Relaxed structures from a DFT study of these cases:
- As in place of one Al atom in the top plane of the Al-terminated θ-CuAl2(001) surface
- As in place of one Al atom 2.3 Å below the Al-terminated θ-CuAl2(001) surface
- As in place of one Al atom 4.7 Å below the Al-terminated θ-CuAl2(001) surface

They can include metastable forms, forms that only their symmetry keeps from distorting, and reference structures, such as a clean host or a free molecule. Many lattices were held, and may come from another functional. Learned potentials proposed many of the starting structures, and made any amorphous part.

A slab (47 Al, 1 As and 20 Cu atoms), relaxed in rev-vdW-DF2 with the first 24 atoms held:
68
Lattice="8.5418 0 0 0 8.5418 0 0 0 25.7" pbc="T T F"
Al 2.135 0.783 5.5
Al 5.054 2.135 5.5
Al 7.758 2.135 5.5
Al 2.135 3.488 5.5
Al 6.406 5.054 5.5
Al 0.783 6.406 5.5
Al 3.488 6.406 5.5
Al 6.406 7.758 5.5
Cu 0 0 6.717
Cu 4.271 0 6.717
Cu 0 4.271 6.717
Cu 4.271 4.271 6.717
Al 6.406 0.783 7.934
Al 0.783 2.135 7.934
Al 3.488 2.135 7.934
Al 6.406 3.488 7.934
Al 2.135 5.054 7.934
Al 5.054 6.406 7.934
Al 7.758 6.406 7.934
Al 2.135 7.758 7.934
Cu 0 0 9.15
Cu 4.271 0 9.15
Cu 0 4.271 9.15
Cu 4.271 4.271 9.15
Al 6.403 7.763 10.343
Al 2.144 0.778 10.368
Al 5.038 2.128 10.362
Al 7.769 2.135 10.357
Al 2.132 3.496 10.358
Al 6.407 5.045 10.352
Al 0.782 6.403 10.357
Al 3.497 6.404 10.352
Cu 0.003 4.273 11.553
Cu 4.269 4.261 11.555
Cu 0.014 8.537 11.559
Cu 4.271 8.536 11.58
Al 0.791 2.143 12.748
Al 6.41 3.482 12.746
Al 5.052 6.393 12.747
Al 6.413 0.778 12.751
Al 3.501 2.11 12.779
Al 2.135 5.044 12.765
Al 7.753 6.405 12.764
Al 2.148 7.747 12.783
Cu 4.255 4.232 13.975
Cu 8.525 4.27 13.976
Cu 0.021 8.535 13.976
Cu 4.268 8.497 14.028
Al 7.773 2.116 15.131
Al 2.094 3.444 15.114
Al 6.365 5.053 15.083
Al 6.417 7.791 15.116
Al 2.133 0.729 15.225
Al 5.074 2.074 15.172
Al 0.766 6.377 15.181
Al 3.531 6.359 15.218
Cu 4.276 4.217 16.423
Cu 8.462 4.306 16.486
Cu 0.022 8.465 16.476
Cu 4.289 8.534 16.517
Al 7.236 6.39 17.295
Al 3.328 2.18 17.425
Al 6.382 3.301 17.397
Al 0.679 2.14 17.508
Al 2.119 4.932 17.487
Al 2.182 7.546 17.475
Al 6.555 0.703 17.714
As 5.207 7.327 18.506

A slab (47 Al, 1 As and 20 Cu atoms), relaxed in rev-vdW-DF2 with the first 24 atoms held:
68
Lattice="8.5418 0 0 0 8.5418 0 0 0 25.7" pbc="T T F"
Al 2.135 0.783 5.5
Al 5.054 2.135 5.5
Al 7.758 2.135 5.5
Al 2.135 3.488 5.5
Al 6.406 5.054 5.5
Al 0.783 6.406 5.5
Al 3.488 6.406 5.5
Al 6.406 7.758 5.5
Cu 0 0 6.717
Cu 4.271 0 6.717
Cu 0 4.271 6.717
Cu 4.271 4.271 6.717
Al 6.406 0.783 7.934
Al 0.783 2.135 7.934
Al 3.488 2.135 7.934
Al 6.406 3.488 7.934
Al 2.135 5.054 7.934
Al 5.054 6.406 7.934
Al 7.758 6.406 7.934
Al 2.135 7.758 7.934
Cu 0 0 9.15
Cu 4.271 0 9.15
Cu 0 4.271 9.15
Cu 4.271 4.271 9.15
Al 3.491 6.406 10.349
Al 2.126 0.772 10.369
Al 5.03 2.135 10.383
Al 7.758 2.135 10.355
Al 2.126 3.496 10.367
Al 6.399 5.043 10.361
Al 0.769 6.406 10.375
Al 6.399 7.769 10.361
Cu 8.53 0.007 11.554
Cu 4.251 4.272 11.579
Cu 8.53 4.262 11.552
Cu 4.251 8.54 11.58
Al 6.391 0.778 12.74
Al 0.778 2.133 12.746
Al 6.39 3.486 12.736
Al 2.112 5.056 12.748
Al 7.745 6.406 12.734
Al 3.476 2.134 12.783
Al 5.042 6.407 12.764
Al 2.112 7.757 12.752
Cu 8.531 0.004 13.979
Cu 4.236 4.287 14.012
Cu 8.531 4.263 13.975
Cu 4.234 8.524 14.016
Al 7.715 2.134 15.126
Al 6.373 5.057 15.085
Al 6.372 7.757 15.092
Al 2.095 0.773 15.19
Al 5.011 2.132 15.19
Al 2.095 3.491 15.179
Al 0.768 6.403 15.165
Al 3.517 6.404 15.272
Cu 4.23 4.269 16.523
Cu 8.457 4.311 16.47
Cu 4.228 8.539 16.532
Cu 8.461 8.498 16.479
Al 7.327 6.403 17.3
Al 6.383 0.837 17.44
Al 6.38 3.434 17.436
Al 0.701 2.137 17.463
Al 3.342 2.137 17.468
Al 2.036 5.066 17.489
Al 2.034 7.705 17.483
As 4.723 6.399 17.799

A slab (47 Al, 1 As and 20 Cu atoms), relaxed in rev-vdW-DF2 with the first 24 atoms held:
68
Lattice="8.5418 0 0 0 8.5418 0 0 0 25.7" pbc="T T F"
Al 2.135 0.783 5.5
Al 5.054 2.135 5.5
Al 7.758 2.135 5.5
Al 2.135 3.488 5.5
Al 6.406 5.054 5.5
Al 0.783 6.406 5.5
Al 3.488 6.406 5.5
Al 6.406 7.758 5.5
Cu 0 0 6.717
Cu 4.271 0 6.717
Cu 0 4.271 6.717
Cu 4.271 4.271 6.717
Al 6.406 0.783 7.934
Al 0.783 2.135 7.934
Al 3.488 2.135 7.934
Al 6.406 3.488 7.934
Al 2.135 5.054 7.934
Al 5.054 6.406 7.934
Al 7.758 6.406 7.934
Al 2.135 7.758 7.934
Cu 0 0 9.15
Cu 4.271 0 9.15
Cu 0 4.271 9.15
Cu 4.271 4.271 9.15
Al 6.398 5.047 10.343
Al 3.492 6.406 10.345
Al 2.127 0.769 10.354
Al 5.022 2.136 10.363
Al 7.75 2.133 10.356
Al 2.13 3.488 10.357
Al 0.772 6.41 10.367
Al 6.404 7.77 10.356
Cu 8.529 4.27 11.538
Cu 8.531 0.007 11.57
Cu 4.256 4.275 11.56
Cu 4.258 8.541 11.573
Al 6.404 0.765 12.791
Al 0.77 2.138 12.771
Al 3.479 2.138 12.773
Al 6.389 3.485 12.759
Al 2.117 5.061 12.762
Al 5.015 6.399 12.779
Al 7.735 6.409 12.77
Al 2.114 7.768 12.789
Cu 8.504 4.276 13.938
Cu 4.262 4.259 13.991
Cu 4.252 8.528 13.994
Cu 8.54 8.526 14.02
Al 5.086 2.114 15.144
Al 7.81 2.124 15.146
Al 2.101 3.502 15.12
Al 0.792 6.374 15.135
Al 2.119 0.788 15.223
Al 6.386 5.067 15.162
Al 3.529 6.355 15.249
Al 6.415 7.76 15.174
Cu 4.282 0.003 16.378
Cu 8.502 4.284 16.432
Cu 4.294 4.189 16.454
Cu 0.074 8.504 16.548
Al 6.435 3.251 17.395
Al 0.775 2.188 17.491
Al 2.113 4.969 17.484
Al 7.64 6.379 17.458
Al 2.225 7.604 17.58
Al 6.44 0.59 17.659
Al 3.426 2.265 17.665
As 4.194 0.209 18.844

A slab (47 Al, 1 As and 20 Cu atoms), relaxed in rev-vdW-DF2 with the first 24 atoms held:
68
Lattice="8.5418 0 0 0 8.5418 0 0 0 25.7" pbc="T T F"
Al 2.135 0.783 5.5
Al 5.054 2.135 5.5
Al 7.758 2.135 5.5
Al 2.135 3.488 5.5
Al 6.406 5.054 5.5
Al 0.783 6.406 5.5
Al 3.488 6.406 5.5
Al 6.406 7.758 5.5
Cu 0 0 6.717
Cu 4.271 0 6.717
Cu 0 4.271 6.717
Cu 4.271 4.271 6.717
Al 6.406 0.783 7.934
Al 0.783 2.135 7.934
Al 3.488 2.135 7.934
Al 6.406 3.488 7.934
Al 2.135 5.054 7.934
Al 5.054 6.406 7.934
Al 7.758 6.406 7.934
Al 2.135 7.758 7.934
Cu 0 0 9.15
Cu 4.271 0 9.15
Cu 0 4.271 9.15
Cu 4.271 4.271 9.15
Al 2.124 0.776 10.362
Al 5.051 2.136 10.377
Al 7.759 2.135 10.377
Al 2.124 3.496 10.362
Al 6.398 5.044 10.364
Al 0.768 6.407 10.367
Al 3.477 6.407 10.354
Al 6.398 7.77 10.365
Cu 4.261 0.009 11.563
Cu 4.262 4.264 11.563
Cu 8.521 4.276 11.584
Cu 8.521 8.537 11.585
Al 3.453 2.136 12.748
Al 2.116 5.056 12.707
Al 7.68 6.407 12.721
Al 2.117 7.76 12.709
Al 6.373 0.779 12.774
Al 0.751 2.135 12.77
Al 6.373 3.49 12.772
Al 4.971 6.408 12.756
Cu 8.496 0.006 14.024
Cu 4.203 4.276 13.999
Cu 8.497 4.266 14.021
Cu 4.203 8.54 14.001
Al 2.103 0.797 15.189
Al 4.964 2.138 15.171
Al 7.667 2.137 15.199
Al 2.103 3.474 15.187
Al 6.321 5.053 15.179
As 0.794 6.408 15.248
Al 3.427 6.408 15.175
Al 6.321 7.766 15.187
Cu 8.459 0.055 16.543
Cu 8.464 4.219 16.537
Cu 4.162 4.323 16.515
Cu 4.165 8.493 16.52
Al 6.278 0.835 17.472
Al 0.879 2.137 17.455
Al 3.503 2.138 17.533
Al 6.28 3.466 17.475
Al 5.118 6.406 17.479
Al 2.041 5.034 17.611
Al 7.808 6.405 17.56
Al 2.039 7.787 17.615

A slab (47 Al, 1 As and 20 Cu atoms), relaxed in rev-vdW-DF2 with the first 24 atoms held:
68
Lattice="8.5418 0 0 0 8.5418 0 0 0 25.7" pbc="T T F"
Al 2.135 0.783 5.5
Al 5.054 2.135 5.5
Al 7.758 2.135 5.5
Al 2.135 3.488 5.5
Al 6.406 5.054 5.5
Al 0.783 6.406 5.5
Al 3.488 6.406 5.5
Al 6.406 7.758 5.5
Cu 0 0 6.717
Cu 4.271 0 6.717
Cu 0 4.271 6.717
Cu 4.271 4.271 6.717
Al 6.406 0.783 7.934
Al 0.783 2.135 7.934
Al 3.488 2.135 7.934
Al 6.406 3.488 7.934
Al 2.135 5.054 7.934
Al 5.054 6.406 7.934
Al 7.758 6.406 7.934
Al 2.135 7.758 7.934
Cu 0 0 9.15
Cu 4.271 0 9.15
Cu 0 4.271 9.15
Cu 4.271 4.271 9.15
Al 2.123 0.776 10.362
Al 5.055 2.136 10.375
Al 7.764 2.136 10.38
Al 2.123 3.497 10.364
Al 6.402 5.042 10.367
Al 0.77 6.405 10.372
Al 3.482 6.405 10.355
Al 6.401 7.768 10.364
Cu 4.265 0.01 11.559
Cu 4.266 4.26 11.563
Cu 8.524 4.277 11.59
Cu 8.524 8.536 11.586
Al 3.458 2.136 12.748
Al 2.121 5.047 12.713
Al 7.686 6.406 12.728
Al 2.121 7.756 12.706
Al 6.38 0.783 12.77
Al 0.754 2.137 12.77
Al 6.38 3.494 12.778
Al 4.978 6.405 12.751
Cu 8.504 0.008 14.024
Cu 4.214 4.272 13.998
Cu 8.504 4.265 14.036
Cu 4.215 8.538 13.987
Al 2.116 0.8 15.18
Al 4.981 2.133 15.17
Al 7.687 2.134 15.21
Al 2.116 3.475 15.196
Al 6.328 5.044 15.198
As 0.817 6.409 15.244
Al 3.45 6.405 15.17
Al 6.329 7.76 15.179
Cu 8.484 0.037 16.544
Cu 4.181 4.309 16.516
Cu 4.183 8.501 16.493
Cu 8.481 4.226 16.563
Al 6.302 0.793 17.477
Al 0.891 2.129 17.46
Al 3.52 2.128 17.532
Al 6.299 3.427 17.472
Al 5.047 6.41 17.515
Al 7.731 6.406 17.519
Al 2.071 5.058 17.61
Al 2.075 7.807 17.62

A slab (47 Al, 1 As and 20 Cu atoms), relaxed in rev-vdW-DF2 with the first 24 atoms held:
68
Lattice="8.5418 0 0 0 8.5418 0 0 0 25.7" pbc="T T F"
Al 2.135 0.783 5.5
Al 5.054 2.135 5.5
Al 7.758 2.135 5.5
Al 2.135 3.488 5.5
Al 6.406 5.054 5.5
Al 0.783 6.406 5.5
Al 3.488 6.406 5.5
Al 6.406 7.758 5.5
Cu 0 0 6.717
Cu 4.271 0 6.717
Cu 0 4.271 6.717
Cu 4.271 4.271 6.717
Al 6.406 0.783 7.934
Al 0.783 2.135 7.934
Al 3.488 2.135 7.934
Al 6.406 3.488 7.934
Al 2.135 5.054 7.934
Al 5.054 6.406 7.934
Al 7.758 6.406 7.934
Al 2.135 7.758 7.934
Cu 0 0 9.15
Cu 4.271 0 9.15
Cu 0 4.271 9.15
Cu 4.271 4.271 9.15
Al 0.78 6.406 10.338
Al 2.142 0.769 10.355
Al 5.056 2.135 10.364
Al 7.775 2.135 10.358
Al 2.142 3.501 10.355
Al 6.412 5.057 10.359
Al 3.485 6.406 10.375
Al 6.413 7.755 10.358
Cu 0.015 4.281 11.554
Cu 4.269 4.275 11.558
Cu 0.015 8.531 11.554
Cu 4.268 8.538 11.557
Al 6.419 0.78 12.725
Al 0.806 2.135 12.718
Al 6.421 3.49 12.725
Al 5.088 6.406 12.744
Al 3.514 2.135 12.753
Al 2.149 5.077 12.787
Al 7.849 6.406 12.845
Al 2.148 7.734 12.787
Cu 0.031 0.034 13.955
Cu 0.033 4.235 13.955
Cu 4.307 4.273 13.974
Cu 4.305 8.537 13.974
Al 2.15 0.745 15.141
Al 5.037 2.133 15.142
Al 7.735 2.133 15.097
Al 2.153 3.523 15.141
Al 6.475 5.06 15.101
Al 6.473 7.747 15.099
Al 3.462 6.404 15.164
Cu 0.01 0.031 16.396
Cu 0.013 4.229 16.394
Cu 4.289 4.334 16.47
Cu 4.287 8.471 16.47
Al 6.423 0.808 17.438
Al 0.808 2.129 17.427
Al 6.426 3.462 17.44
Al 5.483 6.404 17.385
Al 3.505 2.129 17.456
Al 2.128 4.755 17.625
Al 8.166 6.399 17.63
Al 2.124 8.028 17.615
As 1.502 6.396 19.35

A slab (47 Al, 1 As and 20 Cu atoms), relaxed in rev-vdW-DF2 with the first 24 atoms held:
68
Lattice="8.5418 0 0 0 8.5418 0 0 0 25.7" pbc="T T F"
Al 2.135 0.783 5.5
Al 5.054 2.135 5.5
Al 7.758 2.135 5.5
Al 2.135 3.488 5.5
Al 6.406 5.054 5.5
Al 0.783 6.406 5.5
Al 3.488 6.406 5.5
Al 6.406 7.758 5.5
Cu 0 0 6.717
Cu 4.271 0 6.717
Cu 0 4.271 6.717
Cu 4.271 4.271 6.717
Al 6.406 0.783 7.934
Al 0.783 2.135 7.934
Al 3.488 2.135 7.934
Al 6.406 3.488 7.934
Al 2.135 5.054 7.934
Al 5.054 6.406 7.934
Al 7.758 6.406 7.934
Al 2.135 7.758 7.934
Cu 0 0 9.15
Cu 4.271 0 9.15
Cu 0 4.271 9.15
Cu 4.271 4.271 9.15
Al 6.404 5.03 10.316
Al 6.404 7.784 10.317
Al 2.148 0.776 10.38
Al 5.048 2.136 10.376
Al 7.769 2.135 10.365
Al 2.148 3.496 10.379
Al 0.806 6.406 10.354
Al 3.533 6.407 10.377
Cu 0.011 0.017 11.578
Cu 0.011 4.254 11.577
Cu 4.305 4.279 11.579
Cu 4.305 8.534 11.579
Al 6.406 0.799 12.786
Al 0.82 2.136 12.773
Al 3.531 2.135 12.778
Al 6.405 3.47 12.785
Al 2.178 5.038 12.779
Al 5.073 6.407 12.786
As 7.691 6.407 12.755
Al 2.178 7.777 12.781
Cu 0.012 0.015 14.016
Cu 0.011 4.257 14.014
Cu 4.305 4.284 14.025
Cu 4.306 8.53 14.027
Al 2.156 0.781 15.2
Al 5.055 2.136 15.219
Al 7.753 2.137 15.202
Al 2.155 3.49 15.197
Al 0.809 6.407 15.195
Al 3.527 6.407 15.227
Al 6.403 5.044 15.258
Al 6.404 7.771 15.261
Cu 4.279 0.006 16.545
Cu 0.014 4.283 16.504
Cu 4.278 4.267 16.542
Cu 0.014 8.53 16.507
Al 6.428 0.829 17.498
Al 0.817 2.137 17.456
Al 3.435 2.137 17.493
Al 6.426 3.454 17.5
Al 2.145 5.09 17.487
Al 5.097 6.406 17.53
Al 7.734 6.405 17.486
Al 2.147 7.722 17.488
